Relaxed point defects in KBa3Ga5Se10Cl2 (P1)

Each is one defect in a periodic cell, named by the atoms that it adds and removes. Nearby atoms may have rearranged, and its site needn't be the most stable one. Unless it was free, the lattice is the bulk crystal's, which may come from another functional.

One interstitial Cl atom (Ba9Cl7Ga15K3Se30, charge +1), relaxed in r2SCAN+rVV10:
64
Lattice="-4.382 -4.3393 7.8248 -8.6076 8.6364 0.0441 -12.8261 -4.2809 -7.7283" pbc="T T T"
K -12.876 -4.31 -7.623
Se -15.634 2.724 -5.569
Cl -13.932 -2.19 -5.465
Se -17.607 -0.82 -5.381
Se -19.056 4.74 -5.332
Ga -20.016 2.833 -4.274
Ga -16.714 1.099 -4.193
Ba -11.84 -0.943 -3.496
Ba -20.57 -1.012 -3.378
Ba -16.092 5.244 -3.436
Ba -15.866 -3.194 -3.259
Se -13.052 -4.878 -2.856
Se -9.781 1.979 -2.923
Se -12.986 3.833 -2.893
Se -6.46 0.095 -2.807
Se -15.043 0.157 -2.77
Se -18.466 1.825 -2.756
Cl -18.391 -2.398 -1.726
Cl -9.765 -2.338 -1.692
Ga -14.072 2.063 -1.677
Ga -22.727 1.934 -1.618
Se -7.315 3.087 -0.692
Se -13.42 6.284 -0.722
Se -15.931 -5.551 -0.586
Se -13.774 -2.383 -0.578
Se -3.536 1.099 -0.554
Se -15.905 3.24 -0.624
Se -22.503 -2.385 -0.491
Se -20.887 0.915 -0.45
Se -12.231 1.034 -0.525
K -8.98 0.257 -0.214
Ba -11.064 -4.679 -0.138
K -17.258 -0.051 0.038
Ba -10.804 4.088 0.048
Ba -19.493 -4.477 0.268
Ga -14.694 4.841 0.646
Ga -14.852 -3.986 0.842
Ga -4.41 -0.62 0.813
Ga -6.295 4.599 0.826
Ga -13.171 -0.621 0.933
Ga -21.871 -0.677 1.036
Se -7.716 -2.089 1.566
Se -16.754 -3.028 1.936
Cl -8.982 -4.082 1.99
Se -6.369 0.248 1.95
Se -8.188 5.526 1.955
Se -11.303 -1.503 2.15
Se -13.277 -5.048 2.336
Se -2.699 -1.388 2.258
Se -14.816 0.462 2.298
Cl -18.471 1.681 2.284
Cl -9.758 2.065 2.253
Se -13.366 3.7 2.264
Ga -15.77 -1.418 3.416
Ga -12.368 -3.152 3.52
Ga -12.404 5.514 3.513
Ga -7.02 -1.301 3.736
Ba -11.819 0.937 4.331
Ba -16.305 2.998 4.288
Se -10.877 4.37 4.939
Se -5.538 -2.526 4.999
Se -8.775 -0.448 5.01
Ga -9.83 -2.38 6.119
Cl -14.051 2.01 6.115

One interstitial Cl atom (Ba9Cl7Ga15K3Se30, charge -1), loosely relaxed in r2SCAN+rVV10:
64
Lattice="-4.382 -4.3393 7.8248 -8.6076 8.6364 0.0441 -12.8261 -4.2809 -7.7283" pbc="T T T"
K -12.902 -4.195 -7.027
Se -17.471 -0.693 -5.607
Se -15.528 2.795 -5.575
Cl -14.123 -2.086 -5.391
Se -18.869 4.725 -5.217
Ga -16.624 1.111 -4.257
Ga -19.924 2.795 -4.262
Ba -20.338 -1.129 -3.698
Ba -16.017 -3.523 -3.395
Ba -11.933 -1.095 -3.387
Ba -15.938 5.351 -3.411
Se -12.882 -4.753 -2.861
Se -13.157 3.64 -2.864
Se -15.136 -0.007 -2.753
Se -18.425 1.685 -2.803
Se -9.961 1.651 -2.836
Cl -18.286 -2.308 -1.753
Cl -9.688 -2.35 -1.687
Ga -22.538 2.016 -1.66
Ga -14.184 1.871 -1.645
Se -7.257 3.194 -0.813
Se -5.248 -2.373 -0.733
Se -3.516 1.073 -0.699
Se -22.309 -2.24 -0.607
Se -15.995 3.1 -0.598
Se -15.836 -5.728 -0.55
Se -13.73 -2.517 -0.526
Se -12.33 0.931 -0.442
Se -20.741 1.068 -0.387
K -8.689 0.039 -0.077
Ba -19.399 -4.489 0.089
K -17.493 0 0.087
Ba -10.804 -4.495 0.225
Ba -10.96 3.978 0.154
Ga -6.18 4.736 0.648
Ga -4.574 -0.566 0.696
Ga -14.898 4.695 0.79
Ga -14.831 -4.103 0.879
Ga -13.299 -0.714 1.002
Ga -21.744 -0.586 1.016
Se -8.066 5.602 1.817
Se -2.739 -1.525 1.903
Se -16.761 -3.229 1.98
Se -8.118 -3.025 1.989
Se -6.243 0.526 2.034
Se -15.083 0.282 2.174
Cl -9.726 1.986 2.159
Se -11.443 -1.401 2.349
Se -13.361 3.645 2.346
Se -13.225 -5.09 2.38
Cl -18.251 2.102 2.397
Ga -7.104 -1.3 3.302
Ga -15.846 -1.551 3.492
Ga -12.365 5.53 3.483
Ga -12.469 -3.147 3.604
Ba -11.708 1.324 4.543
Ba -16.047 3.29 4.462
Se -10.41 4.622 4.544
Se -5.355 -1.943 4.78
Se -10.744 -4.142 4.926
Se -8.671 -0.377 4.865
Cl -14.548 0.792 5.437
Cl -13.328 3.573 5.893
Ga -9.763 -2.243 5.988

One interstitial Se atom (Ba9Cl6Ga15K3Se31, charge -2), relaxed in r2SCAN+rVV10:
64
Lattice="-4.382 -4.3393 7.8248 -8.6076 8.6364 0.0441 -12.8261 -4.2809 -7.7283" pbc="T T T"
Cl -14.026 -2.24 -5.629
Se -17.422 -0.7 -5.482
Se -19.112 4.751 -5.529
Ga -16.627 1.246 -4.354
Ga -19.997 2.89 -4.316
Ba -12.013 -1.055 -3.581
Ba -16.19 5.222 -3.573
Ba -16.022 -3.367 -3.442
Ba -20.483 -1.133 -3.414
Se -13.017 4.042 -3.147
Se -9.707 2.38 -2.961
Se -15.001 0.287 -2.934
Se -18.313 2.031 -2.873
Se -12.927 -4.736 -2.826
Cl -10.022 -2.572 -1.939
Ga -14.005 2.23 -1.931
Se -7.38 -0.64 -1.791
Ga -22.629 2.074 -1.656
Cl -18.191 -2.166 -1.636
Ga -5.868 1.229 -1.493
Se -14.162 -2.239 -0.805
Se -12.203 1.15 -0.821
Se -3.609 1.027 -0.715
Se -15.809 3.302 -0.748
Se -13.232 6.196 -0.661
Se -22.563 -2.38 -0.587
Se -15.856 -5.518 -0.543
Se -7.328 2.931 -0.51
Se -20.799 1.079 -0.445
Ba -19.449 -4.491 -0.01
K -17.422 0.287 -0.023
Ba -10.69 4.115 -0.037
Ba -10.951 -4.297 0.31
Ga -13.372 -0.404 0.575
K -9.045 0.041 0.675
Ga -14.614 4.799 0.678
Ga -14.861 -3.834 0.827
Ga -4.284 -0.675 0.844
Ga -6.221 4.569 0.795
Ga -21.87 -0.619 0.865
Se -11.645 -1.434 1.679
Se -7.877 -2.897 1.761
Se -16.76 -3.007 2.001
Se -19.957 -1.504 2.02
Se -14.975 0.631 2.03
Se -8.095 5.481 1.975
Se -2.48 -1.504 2.174
Se -5.928 0.414 2.182
Se -13.182 3.626 2.223
Se -13.409 -4.981 2.45
Cl -18.436 2.294 2.373
Cl -9.932 2.272 2.387
Ga -15.722 -1.258 3.264
Ga -6.98 -1.328 3.423
Ga -12.279 5.458 3.471
Se -10.212 -2.715 4.002
Ga -12.438 -3.571 4.147
Ba -16.159 3.4 4.206
Ba -11.589 0.363 4.327
Se -5.419 -2.427 4.881
Se -8.295 -0.063 4.905
Se -10.718 4.465 4.978
Cl -13.917 1.947 5.86
K -13.014 4.222 7.74

One interstitial Se atom (Ba9Cl6Ga15K3Se31, charge -1, atomic moments summing to 0.7 μB), loosely relaxed in r2SCAN+rVV10:
64
Lattice="-4.382 -4.3393 7.8248 -8.6076 8.6364 0.0441 -12.8261 -4.2809 -7.7283" pbc="T T T"
Cl -14.067 -2.248 -5.694
Se -17.441 -0.687 -5.491
Se -19.088 4.75 -5.518
Ga -16.604 1.229 -4.336
Ga -19.976 2.886 -4.318
Ba -12.031 -1.183 -3.608
Ba -16.175 5.151 -3.529
Ba -16.008 -3.347 -3.435
Ba -20.492 -1.141 -3.424
Se -13.041 3.962 -3.058
Se -15.008 0.212 -2.901
Se -18.291 2.039 -2.864
Se -9.723 2.4 -2.931
Se -12.911 -4.723 -2.841
Cl -9.952 -2.5 -1.878
Se -7.243 -0.627 -1.869
Ga -14.01 2.126 -1.845
Ga -22.623 2.085 -1.663
Cl -18.198 -2.179 -1.646
Ga -5.876 1.379 -1.579
Se -12.169 1.059 -0.752
Se -3.654 1.054 -0.802
Se -13.981 -2.307 -0.672
Se -15.809 3.229 -0.682
Se -13.287 6.202 -0.658
Se -15.869 -5.51 -0.578
Se -22.554 -2.348 -0.6
Se -7.322 3.025 -0.586
Se -20.79 1.088 -0.458
Ba -19.512 -4.488 -0.061
K -17.396 0.238 0.031
Ba -10.764 4.148 -0.017
Ba -10.924 -4.357 0.27
K -8.838 0.214 0.59
Ga -13.31 -0.464 0.71
Ga -14.633 4.783 0.699
Ga -4.324 -0.635 0.807
Ga -6.217 4.624 0.797
Ga -14.898 -3.884 0.854
Ga -21.845 -0.606 0.868
Se -11.299 -1.329 1.637
Se -7.898 -2.878 1.744
Se -16.789 -3.05 2.022
Se -19.942 -1.521 2.023
Se -8.104 5.496 1.974
Se -2.509 -1.466 2.133
Se -14.913 0.56 2.132
Se -5.929 0.453 2.196
Se -13.198 3.638 2.259
Se -13.426 -5.03 2.433
Cl -18.419 2.245 2.39
Cl -9.928 2.313 2.354
Ga -15.785 -1.323 3.317
Ga -7.012 -1.308 3.4
Ga -12.289 5.506 3.467
Se -10.453 -2.757 3.813
Ga -12.621 -3.655 4.198
Ba -16.149 3.406 4.186
Ba -11.668 0.529 4.309
Se -8.415 -0.103 4.847
Se -5.444 -2.389 4.863
Se -10.719 4.493 4.95
Cl -13.968 1.975 5.894
K -12.98 4.242 7.738

One interstitial K atom (Ba9Cl6Ga15K4Se30, charge +1), loosely relaxed in r2SCAN+rVV10:
64
Lattice="-4.382 -4.3393 7.8248 -8.6076 8.6364 0.0441 -12.8261 -4.2809 -7.7283" pbc="T T T"
Cl -14.046 -2.223 -5.569
Se -17.6 -0.691 -5.484
Se -15.817 2.889 -5.546
Se -19.162 4.782 -5.294
Ga -16.813 1.181 -4.225
Ga -20.084 2.844 -4.248
Ba -11.829 -1.017 -3.662
Ba -16.164 -3.454 -3.64
Ba -20.581 -1.052 -3.475
Se -14.805 0.316 -3.256
Ba -16.053 5.398 -3.35
Se -13.113 -4.782 -2.896
Se -9.843 1.918 -2.897
Se -12.964 3.956 -2.938
Se -18.543 1.783 -2.714
Ga -14.237 -6.568 -1.752
Ga -14.021 2.094 -1.833
Cl -18.309 -2.194 -1.682
Cl -9.772 -2.224 -1.723
Se -5.334 -2.399 -0.699
Se -15.942 2.999 -0.674
Se -7.373 3.146 -0.701
Se -16.022 -5.415 -0.647
Se -13.473 -2.434 -0.579
K -15.905 -0.632 -0.614
Se -12.224 1.023 -0.613
Se -3.657 1.038 -0.56
Se -22.527 -2.292 -0.544
Se -21.064 1.133 -0.428
K -0.104 0.017 0.033
K -8.72 0.07 0.033
Ba -10.905 4.1 0.035
Ba -10.867 -4.452 0.062
Ba -19.499 -4.48 0.152
K -18.321 0.182 0.56
Ga -14.812 -3.923 0.756
Ga -4.697 -0.647 0.792
Ga -14.932 4.607 0.799
Ga -6.347 4.696 0.769
Ga -13.047 -0.597 0.958
Ga -22.013 -0.538 0.993
Se -16.733 -2.932 1.817
Se -8.189 -3.067 1.907
Se -8.231 5.571 1.943
Se -2.809 -1.581 1.97
Se -11.251 -1.453 2.248
Cl -9.82 2.086 2.216
Se -13.299 -5.003 2.294
Se -14.802 0.437 2.267
Se -6.275 0.43 2.252
Se -13.354 3.561 2.287
Cl -18.434 2.334 2.452
Ga -15.758 -1.415 3.417
Ga -7.214 -1.442 3.395
Ga -12.43 -3.111 3.525
Ga -12.491 5.465 3.454
Ba -11.82 1.022 4.38
Ba -16.263 3.382 4.41
Se -5.587 -2.374 4.877
Se -8.748 -0.433 4.944
Se -10.885 4.443 4.89
Se -10.842 -4.137 4.977
Ga -9.868 -2.263 6.093
Cl -14.133 2.016 6.116

One interstitial Ba atom (Ba10Cl6Ga15K3Se30, charge +2), relaxed in r2SCAN+rVV10:
64
Lattice="-4.382 -4.3393 7.8248 -8.6076 8.6364 0.0441 -12.8261 -4.2809 -7.7283" pbc="T T T"
Cl -13.728 -2.437 -5.874
Se -17.522 -0.457 -5.426
Se -18.681 4.892 -5.239
Ga -19.827 3.026 -4.258
Ga -16.583 1.402 -4.237
Ba -11.713 -1 -3.567
Ba -20.352 -0.859 -3.494
Ba -15.927 -2.896 -3.403
Ba -15.831 5.444 -3.329
Se -14.883 0.308 -2.96
Se -12.817 -4.528 -2.912
Se -9.661 1.882 -2.898
Se -12.782 3.959 -2.837
Se -18.32 2.005 -2.724
Ga -13.939 -6.348 -1.864
Cl -9.58 -2.166 -1.71
Ga -13.914 2.119 -1.711
Cl -18.318 -2.173 -1.618
Se -15.867 -5.328 -0.812
Se -13.864 -2.217 -0.679
Se -12.084 1.047 -0.581
Se -20.788 1.188 -0.556
Se -15.765 3.206 -0.638
Se -7.438 3.311 -0.65
Se -22.317 -2.164 -0.514
Se -5.03 -2.148 -0.514
Ba -24.718 0.133 -0.073
Ba -10.725 -4.445 0.002
K -1.946 -0.603 -0.024
Se -4.053 1.421 -0.048
Ba -10.708 3.99 -0.008
K -17.07 0.067 0.061
Ba -19.386 -4.437 0.165
K -8.56 0.053 0.167
Ga -6.247 4.836 0.742
Ga -14.787 -3.862 0.77
Ga -13.099 -0.578 0.842
Ga -14.709 4.776 0.814
Ga -21.491 -0.477 1.016
Ga -4.85 -0.461 1.209
Se -8.122 5.919 1.838
Se -8.03 -3.034 1.936
Se -16.674 -3.019 1.967
Se -11.222 -1.543 1.995
Cl -18.374 2.058 2.14
Se -13.196 -4.983 2.178
Se -19.712 -1.392 2.244
Se -14.677 0.433 2.333
Cl -9.638 2.175 2.268
Se -13.171 3.606 2.26
Se -3.057 -1.322 2.605
Se -6.39 0.431 2.732
Ga -12.312 -3.139 3.431
Ga -15.629 -1.442 3.463
Ga -7.23 -1.583 3.684
Ga -12.607 5.425 3.695
Ba -16.149 3.021 3.971
Ba -11.675 0.857 4.139
Se -10.6 4.639 4.747
Se -10.673 -4.155 4.858
Se -8.802 -0.519 5.097
Se -5.795 -2.857 5.201
Cl -13.862 1.929 5.915
Ga -10.024 -2.283 6.172

One interstitial Ga atom (Ba9Cl6Ga16K3Se30, charge +3), relaxed in r2SCAN+rVV10:
64
Lattice="-4.382 -4.3393 7.8248 -8.6076 8.6364 0.0441 -12.8261 -4.2809 -7.7283" pbc="T T T"
Cl -13.789 -2.12 -5.573
Se -17.498 -0.629 -5.537
Se -15.476 2.819 -5.446
Se -18.79 4.595 -5.139
Ga -20.19 2.688 -4.251
Ga -16.724 1.191 -4.176
Ba -16.058 -3.173 -3.723
Ba -11.976 -0.819 -3.361
Ba -15.892 5.424 -3.268
Se -13.063 -4.72 -2.908
Se -9.818 1.964 -2.855
Se -18.584 1.793 -2.766
Se -12.982 3.862 -2.833
Se -15.146 0.146 -2.743
Ga -22.649 2.012 -1.885
Cl -18.263 -2.277 -1.751
Cl -9.766 -2.236 -1.764
Ga -14.113 2.043 -1.682
Se -7.259 3.149 -0.763
Se -5.209 -2.327 -0.705
Se -13.79 -2.363 -0.624
Se -22.326 -2.296 -0.621
Se -3.522 1.056 -0.607
Se -15.965 3.157 -0.632
Se -12.246 1.066 -0.528
Se -15.793 -5.715 -0.395
Se -20.938 1.21 -0.235
K -0.223 -0.081 0.041
K -8.599 0.032 0.003
Ba -10.905 4.144 0.005
Ba -19.453 -4.459 0.066
K -17.281 0.053 0.097
Ba -10.751 -4.344 0.206
Ga -6.213 4.705 0.668
Ga -4.566 -0.59 0.78
Ga -14.872 4.726 0.793
Ga -14.947 -3.709 0.877
Ga -13.232 -0.568 0.893
Ga -14.157 -6.639 1.092
Ga -21.652 -0.832 1.054
Se -8.158 5.583 1.768
Se -8.102 -2.974 1.951
Se -16.861 -2.932 1.96
Se -2.702 -1.49 2.004
Se -11.322 -1.453 2.094
Cl -9.801 2.056 2.094
Se -6.164 0.452 2.233
Se -14.821 0.479 2.328
Cl -18.413 2.111 2.288
Se -13.308 3.654 2.293
Se -13.484 -4.865 2.514
Ga -7.067 -1.397 3.442
Ga -15.777 -1.368 3.462
Ga -12.385 5.54 3.453
Ga -12.284 -2.874 3.691
Ba -7.583 3.024 3.981
Ba -11.798 1.055 4.259
Ba -16.222 3.296 4.263
Se -10.696 4.422 4.783
Se -10.746 -4.132 4.928
Se -5.412 -2.28 4.936
Se -8.71 -0.419 4.875
Cl -14.089 1.996 6.03
Ga -9.735 -2.258 6.069

One interstitial Ga atom (Ba9Cl6Ga16K3Se30, charge +1), loosely relaxed in r2SCAN+rVV10:
64
Lattice="-4.382 -4.3393 7.8248 -8.6076 8.6364 0.0441 -12.8261 -4.2809 -7.7283" pbc="T T T"
Se -15.479 2.879 -5.596
Se -17.483 -0.625 -5.538
Se -19.01 4.806 -5.468
Cl -14.037 -1.974 -5.357
Ga -19.948 2.923 -4.352
Ga -16.619 1.239 -4.262
Ba -20.351 -1.03 -3.641
Ba -11.831 -0.93 -3.428
Ba -15.98 5.373 -3.414
Ba -16.006 -3.269 -3.341
Se -12.922 -4.688 -2.916
Se -9.752 1.95 -2.897
Se -12.932 3.894 -2.859
Se -15.023 0.21 -2.822
Se -18.411 1.907 -2.849
Cl -9.681 -2.267 -1.712
Cl -18.335 -2.225 -1.671
Ga -22.579 2.119 -1.719
Ga -14.046 2.071 -1.693
Se -13.875 -2.365 -0.655
Se -15.921 3.154 -0.65
Se -7.332 3.18 -0.706
Se -15.886 -5.597 -0.64
Se -22.199 -2.332 -0.581
Se -5.22 -2.318 -0.633
Se -20.772 1.048 -0.54
Se -12.205 1.043 -0.532
Se -3.716 1.08 -0.512
Ba -10.819 -4.516 0.05
Ba -19.397 -4.486 0.1
K -8.622 0.014 0.086
K -17.24 0.057 0.088
Ba -10.831 4.135 0.051
K -0.868 0.101 0.509
Ga -6.23 4.726 0.716
Ga -14.856 -3.989 0.804
Ga -13.224 -0.63 0.846
Ga -14.868 4.692 0.817
Ga -4.685 -0.578 0.909
Ga -21.675 -0.526 1.015
Se -8.128 5.675 1.813
Se -16.736 -3.054 1.957
Se -8.136 -3.056 1.955
Se -11.336 -1.572 2.021
Se -2.879 -1.504 2.203
Cl -9.752 2.072 2.201
Se -13.279 -5.054 2.287
Se -14.8 0.434 2.315
Cl -18.345 2.089 2.263
Se -13.286 3.581 2.283
Se -6.226 0.419 2.439
Ga -15.749 -1.44 3.444
Ga -12.407 -3.16 3.469
Ga -7.159 -1.508 3.5
Ga -12.513 5.44 3.564
Ba -11.854 0.823 4.153
Ba -16.258 3.224 4.308
Se -10.514 4.556 4.61
Se -10.785 -4.184 4.893
Se -8.777 -0.486 4.924
Se -5.626 -2.579 5.022
Ga -9.891 -2.304 6.053
Cl -13.998 2.036 6.062
Ga -11.409 3.616 6.963

One interstitial Ga atom (Ba9Cl6Ga16K3Se30, charge +2, atomic moments summing to 0.6 μB), loosely relaxed in r2SCAN+rVV10:
64
Lattice="-4.382 -4.3393 7.8248 -8.6076 8.6364 0.0441 -12.8261 -4.2809 -7.7283" pbc="T T T"
Se -19.227 4.791 -6.189
Cl -13.919 -2.045 -5.455
Se -17.488 -0.514 -5.455
Ga -19.943 3.079 -4.558
Ga -16.566 1.4 -4.317
Ba -15.985 -3.138 -3.382
Ba -11.846 -0.891 -3.387
Ba -15.895 5.331 -3.298
Se -12.872 -4.546 -3.058
Se -18.172 2.623 -3.06
Se -15.042 0.273 -2.876
Se -9.729 1.924 -2.891
Se -12.897 3.874 -2.836
Ga -13.839 -6.376 -1.843
Cl -18.365 -2.239 -1.66
Cl -9.667 -2.238 -1.725
Ga -14.018 2.062 -1.658
Se -15.797 -5.502 -0.77
Se -20.579 1.082 -0.797
Se -13.881 -2.337 -0.655
Ga -24.134 -0.681 -0.705
Se -5.188 -2.369 -0.555
Se -22.312 -2.34 -0.631
Se -7.392 3.139 -0.631
Se -12.184 1.028 -0.505
Se -15.876 3.089 -0.549
Se -3.81 1.102 -0.363
Ba -19.343 -4.546 0.108
Ba -10.771 -4.471 0.089
K -17.199 0.032 0.084
K -8.651 -0.017 0.149
Ba -10.887 4.104 0.097
K -1.018 -0.048 0.376
Ga -14.841 -3.976 0.804
Ga -21.501 -0.446 0.793
Ga -6.273 4.685 0.76
Ga -13.207 -0.644 0.871
Ga -14.851 4.656 0.905
Ga -4.709 -0.631 1.004
Se -8.149 5.608 1.921
Se -16.731 -3.071 1.963
Se -8.14 -3.094 2.004
Se -11.338 -1.63 2.041
Se -19.779 -1.377 2.083
Se -13.303 -5.132 2.274
Se -2.902 -1.526 2.337
Se -14.802 0.414 2.324
Cl -9.854 2.036 2.272
Cl -18.381 2.07 2.264
Se -13.284 3.555 2.392
Se -6.259 0.358 2.522
Ga -15.728 -1.469 3.45
Ga -12.415 -3.242 3.472
Ga -7.213 -1.56 3.587
Ga -12.596 5.439 3.674
Ba -7.603 3.091 4.078
Ba -11.936 0.696 4.208
Ba -16.281 3.129 4.296
Se -10.594 4.575 4.813
Se -10.796 -4.234 4.927
Se -8.837 -0.543 4.992
Se -5.718 -2.654 5.133
Ga -9.953 -2.36 6.122
Cl -14.017 1.989 6.11

Cl in place of one Se atom (Ba9Cl7Ga15K3Se29, charge +1), relaxed in r2SCAN+rVV10:
63
Lattice="-4.382 -4.3393 7.8248 -8.6076 8.6364 0.0441 -12.8261 -4.2809 -7.7283" pbc="T T T"
K -12.856 -4.251 -7.713
Cl -14.016 -2.199 -5.586
Se -15.545 2.867 -5.642
Se -17.536 -0.647 -5.492
Se -19.011 4.811 -5.395
Ga -16.635 1.229 -4.273
Ga -19.977 2.927 -4.295
Ba -16.044 -3.293 -3.461
Ba -11.931 -1.183 -3.539
Ba -20.447 -0.964 -3.465
Ba -15.981 5.315 -3.431
Cl -9.766 1.92 -3.088
Se -12.968 -4.719 -2.856
Se -14.991 0.174 -2.887
Se -6.501 0.178 -2.819
Se -18.393 1.925 -2.813
Se -12.861 3.875 -2.798
Cl -18.304 -2.247 -1.665
Cl -9.686 -2.246 -1.74
Ga -14.007 2.008 -1.709
Ga -22.652 2.069 -1.653
Se -7.377 3.153 -0.723
Se -15.906 -5.476 -0.633
Se -22.436 -2.298 -0.556
Se -13.793 -2.297 -0.586
Se -5.234 -2.325 -0.646
Se -3.639 1.049 -0.577
Se -12.123 1.055 -0.558
Se -15.868 3.112 -0.649
Se -20.813 1.061 -0.483
Ba -10.787 -4.54 0.007
Ba -19.494 -4.488 0.086
K -8.642 0.026 0.107
K -17.251 0.065 0.086
Ba -10.859 4.218 0.188
Ga -6.296 4.704 0.747
Ga -14.835 -3.92 0.802
Ga -14.877 4.698 0.824
Ga -13.149 -0.551 0.897
Ga -4.622 -0.581 0.873
Ga -21.799 -0.567 0.966
Se -8.164 -3.028 1.926
Se -8.157 5.634 1.921
Se -16.725 -3.085 2.026
Se -2.752 -1.482 2.092
Se -11.325 -1.403 2.217
Cl -9.711 2.118 2.238
Se -13.265 -5.015 2.289
Se -6.207 0.453 2.347
Cl -18.329 2.116 2.304
Se -13.317 3.633 2.333
Se -14.755 0.473 2.374
Ga -12.295 -3.176 3.415
Ga -15.837 -1.362 3.367
Ga -7.162 -1.441 3.437
Ga -12.435 5.532 3.535
Ba -11.722 1.14 4.389
Ba -16.268 3.335 4.356
Se -5.586 -2.421 4.942
Se -8.766 -0.456 4.919
Se -10.777 4.492 4.905
Ga -9.858 -2.264 6.094
Cl -14.111 2.025 6.107

Cl in place of one K atom (Ba9Cl7Ga15K2Se30, charge -2), relaxed in r2SCAN+rVV10:
63
Lattice="-4.382 -4.3393 7.8248 -8.6076 8.6364 0.0441 -12.8261 -4.2809 -7.7283" pbc="T T T"
Se -15.558 2.87 -5.603
Se -17.454 -0.668 -5.483
Cl -13.972 -2.217 -5.448
Se -18.997 4.869 -5.375
Ga -19.931 2.97 -4.311
Ga -16.617 1.218 -4.233
Ba -20.401 -1.037 -3.52
Ba -11.886 -1.032 -3.493
Ba -15.978 5.422 -3.478
Ba -15.916 -3.285 -3.327
Se -13.185 3.733 -2.983
Se -9.966 1.671 -2.936
Se -12.87 -4.718 -2.81
Se -15.091 0.111 -2.761
Se -18.392 1.911 -2.797
Cl -18.323 -2.344 -1.691
Cl -9.66 -2.229 -1.692
Ga -14.094 1.999 -1.652
Ga -22.585 2.084 -1.618
Se -7.346 3.209 -0.685
Se -15.842 -5.534 -0.6
Se -13.587 -2.362 -0.559
Se -5.143 -2.33 -0.612
Se -3.646 1.131 -0.553
Se -15.936 3.186 -0.603
Se -22.3 -2.311 -0.52
Se -20.771 1.034 -0.441
Se -12.233 1.143 -0.431
K -17.569 0.065 0.029
Ba -10.725 -4.521 0.078
K -8.82 0.155 0.092
Ba -19.313 -4.606 0.166
Ba -10.686 4.561 0.226
Ga -14.787 -3.932 0.801
Ga -6.206 4.713 0.774
Ga -4.59 -0.529 0.877
Ga -14.854 4.711 0.865
Ga -21.82 -0.556 1.018
Ga -13.235 -0.528 0.969
Se -16.737 -3.116 1.912
Se -8.129 -3.04 2.009
Se -15.144 0.381 1.988
Se -8.052 5.593 1.992
Se -13.147 -4.986 2.231
Se -2.731 -1.375 2.15
Se -6.27 0.509 2.241
Cl -9.771 2.205 2.259
Se -11.438 -1.197 2.415
Cl -18.249 2.181 2.378
Se -13.25 3.675 2.353
Ga -15.805 -1.416 3.42
Ga -7.141 -1.368 3.422
Ga -12.447 -3.056 3.521
Ga -12.424 5.608 3.549
Ba -15.93 3.388 4.632
Se -10.599 4.622 4.748
Ba -11.723 1.469 4.752
Se -10.788 -4.091 4.916
Se -5.545 -2.265 4.949
Se -8.726 -0.41 4.937
Cl -14.554 0.686 5.162
Ga -9.862 -2.232 6.079
Cl -13.611 3.188 6.798

Cl in place of one Ba atom (Ba8Cl7Ga15K3Se30, charge +1), loosely relaxed in r2SCAN+rVV10:
63
Lattice="-4.382 -4.3393 7.8248 -8.6076 8.6364 0.0441 -12.8261 -4.2809 -7.7283" pbc="T T T"
Se -10.846 -3.845 -5.471
Cl -14.153 -2.135 -5.517
Se -15.682 3.158 -5.423
Se -17.665 -0.495 -5.346
Ga -20.412 2.894 -4.406
Ga -16.611 1.358 -4.233
Ba -16.171 -3.211 -3.413
Ba -12.002 -1.287 -3.379
Se -9.626 1.257 -3.355
Ba -15.757 5.446 -3.023
Se -13.198 -4.689 -2.874
Se -18.68 1.793 -2.885
Se -15.061 0.288 -2.833
Se -12.643 3.832 -2.802
Cl -18.503 3.762 -1.914
Cl -9.568 -1.991 -1.745
Ga -13.83 2.041 -1.686
Ga -14.239 -6.372 -1.553
Cl -18.427 -2.066 -1.588
Se -7.306 3.21 -0.765
Se -16.181 -5.366 -0.619
Se -5.052 -2.32 -0.599
Se -14.134 -2.18 -0.602
Se -12.014 0.923 -0.626
Se -3.628 1.176 -0.493
Se -15.619 3.015 -0.498
Se -22.332 -2.125 -0.447
K -0.316 0.132 -0.068
K -8.541 0.085 0.077
Ba -10.883 4.184 0.088
Ba -19.516 -4.373 0.194
K -17.143 0.099 0.273
Se -21.19 1.854 0.301
Ga -6.308 4.822 0.726
Ga -15.04 -3.854 0.788
Ga -13.098 -0.616 0.856
Ga -4.542 -0.531 0.902
Ga -14.737 4.724 0.889
Ga -21.982 -0.37 1.196
Se -8.073 -3.016 1.879
Se -8.295 5.424 1.912
Se -11.155 -1.471 1.959
Se -13.331 -5.184 2.111
Se -16.859 -3.077 2.107
Cl -9.848 2.028 2.148
Se -2.703 -1.404 2.158
Se -14.614 0.393 2.443
Se -6.176 0.471 2.35
Se -13.156 3.65 2.397
Cl -18.331 1.991 2.468
Ga -11.995 -3.254 3.169
Ga -15.573 -1.554 3.437
Ga -7.108 -1.476 3.411
Ga -12.329 5.567 3.597
Ba -7.791 2.93 4.129
Ba -16.119 3.214 4.168
Ba -11.796 0.928 4.27
Se -10.547 -4.161 4.808
Se -5.551 -2.432 4.948
Se -8.69 -0.414 4.91
Se -10.67 4.567 5.06
Ga -9.802 -2.249 6.044
Cl -14.016 1.998 6.089
